Relaxed crystal structures

Mg16S15Br (I-43m), relaxed in r2SCANh:
{"group": "I-43m", "cell": {"a": 11.386}, "sites": [["Mg", "8c", 0.1399, 0.1399, 0.1399], ["Mg", "24g", 0.1246, 0.1246, 0.6242], ["S", "6b", 0, 0.5, 0.5], ["S", "24g", 0.2487, 0.2487, 0.4981], ["Br", "2a", 0, 0, 0]]}

Mg16S15Br (I-43m), relaxed in PBEsol:
{"group": "I-43m", "cell": {"a": 11.377}, "sites": [["Mg", "8c", 0.14, 0.14, 0.14], ["Mg", "24g", 0.1247, 0.1247, 0.624], ["S", "6b", 0, 0.5, 0.5], ["S", "24g", 0.2486, 0.2486, 0.4978], ["Br", "2a", 0, 0, 0]]}

Mg16SbS15 (Fmm2), relaxed in r2SCANh:
{"group": "Fmm2", "cell": {"a": 15.923, "b": 16.213, "c": 11.521}, "sites": [["Mg", "8c", 0, 0.123, 0], ["Mg", "8c", 0, 0.1404, 0.4787], ["Mg", "8d", 0.1254, 0, 0.2467], ["Mg", "8d", 0.1315, 0, 0.7673], ["Mg", "16e", 0.1261, 0.2471, 0.7437], ["Mg", "16e", 0.2472, 0.1257, 0.4995], ["Sb", "4a", 0, 0, 0.6059], ["S", "4a", 0, 0, 0.1226], ["S", "8b", 0.25, 0.25, 0.1195], ["S", "8c", 0, 0.2463, 0.1208], ["S", "8d", 0.2468, 0, 0.6225], ["S", "16e", 0.1264, 0.1275, 0.8777], ["S", "16e", 0.1287, 0.1281, 0.3629]]}

Mg16TeS15 (I-43m), relaxed in r2SCANh:
{"group": "I-43m", "cell": {"a": 11.405}, "sites": [["Mg", "8c", 0.1374, 0.1374, 0.1374], ["Mg", "24g", 0.1229, 0.1229, 0.6255], ["Te", "2a", 0, 0, 0], ["S", "6b", 0, 0.5, 0.5], ["S", "24g", 0.2462, 0.2462, 0.4998]]}

Mg16S15I (I-43m), relaxed in r2SCANh:
{"group": "I-43m", "cell": {"a": 11.427}, "sites": [["Mg", "8c", 0.1476, 0.1476, 0.1476], ["Mg", "24g", 0.124, 0.124, 0.6246], ["S", "6b", 0, 0.5, 0.5], ["S", "24g", 0.2469, 0.2469, 0.4978], ["I", "2a", 0, 0, 0]]}

Mg16S15Cl (I-43m), relaxed in r2SCANh:
{"group": "I-43m", "cell": {"a": 11.351}, "sites": [["Mg", "8c", 0.1349, 0.1349, 0.1349], ["Mg", "24g", 0.1252, 0.1252, 0.6241], ["S", "6b", 0, 0.5, 0.5], ["S", "24g", 0.2499, 0.2499, 0.4984], ["Cl", "2a", 0, 0, 0]]}

Mg16SeS15 (I-43m), relaxed in r2SCANh:
{"group": "I-43m", "cell": {"a": 11.345}, "sites": [["Mg", "8c", 0.1295, 0.1295, 0.1295], ["Mg", "24g", 0.1243, 0.1243, 0.6252], ["Se", "2a", 0, 0, 0], ["S", "6b", 0, 0.5, 0.5], ["S", "24g", 0.2486, 0.2486, 0.4999]]}

Mg16PS15 (Fmm2), relaxed in r2SCANh:
{"group": "Fmm2", "cell": {"a": 15.828, "b": 16.086, "c": 11.457}, "sites": [["Mg", "8c", 0, 0.125, 0], ["Mg", "8c", 0, 0.1298, 0.4875], ["Mg", "8d", 0.122, 0, 0.757], ["Mg", "8d", 0.1272, 0, 0.2453], ["Mg", "16e", 0.1254, 0.2481, 0.7449], ["Mg", "16e", 0.2482, 0.125, 0.4974], ["P", "4a", 0, 0, 0.6066], ["S", "4a", 0, 0, 0.122], ["S", "8b", 0.25, 0.25, 0.1193], ["S", "8c", 0, 0.2498, 0.1201], ["S", "8d", 0.2441, 0, 0.6217], ["S", "16e", 0.125, 0.1259, 0.8744], ["S", "16e", 0.127, 0.1265, 0.3653]]}

Mg16NS15 (Fmm2), relaxed in r2SCANh:
{"group": "Fmm2", "cell": {"a": 15.677, "b": 15.845, "c": 11.307}, "sites": [["Mg", "8c", 0, 0.1101, 0], ["Mg", "8c", 0, 0.1279, 0.4928], ["Mg", "8d", 0.1064, 0, 0.2319], ["Mg", "8d", 0.1294, 0, 0.738], ["Mg", "16e", 0.1239, 0.25, 0.2412], ["Mg", "16e", 0.2498, 0.1242, 0.9879], ["N", "4a", 0, 0, 0.106], ["S", "4a", 0, 0, 0.6148], ["S", "8b", 0.25, 0.25, 0.1137], ["S", "8c", 0, 0.2441, 0.1127], ["S", "8d", 0.24, 0, 0.1149], ["S", "16e", 0.123, 0.1226, 0.3622], ["S", "16e", 0.123, 0.1236, 0.8652]]}

Mg16OS15 (I-43m), relaxed in r2SCANh:
{"group": "I-43m", "cell": {"a": 11.159}, "sites": [["Mg", "8c", 0.1064, 0.1064, 0.1064], ["Mg", "24g", 0.1278, 0.1278, 0.6247], ["O", "2a", 0, 0, 0], ["S", "6b", 0, 0.5, 0.5], ["S", "24g", 0.244, 0.244, 0.001]]}
